Relaxed crystal structures

FeIn(BO3)2 (R-3), relaxed in r2SCAN:
{"group": "R-3", "cell": {"a": 4.738, "c": 14.995}, "sites": [["Fe", "3a", 0, 0, 0], ["In", "3b", 0, 0, 0.5], ["B", "6c", 0, 0, 0.2542], ["O", "18f", 0.0172, 0.2985, 0.7468]]}

InCrO3 (Pnma), relaxed in r2SCAN:
{"group": "Pnma", "cell": {"a": 5.365, "b": 7.564, "c": 5.17}, "sites": [["In", "4c", 0.0612, 0.25, 0.4795], ["Cr", "4a", 0, 0, 0], ["O", "4c", 0.4423, 0.25, 0.625], ["O", "8d", 0.1957, 0.5661, 0.6921]]}
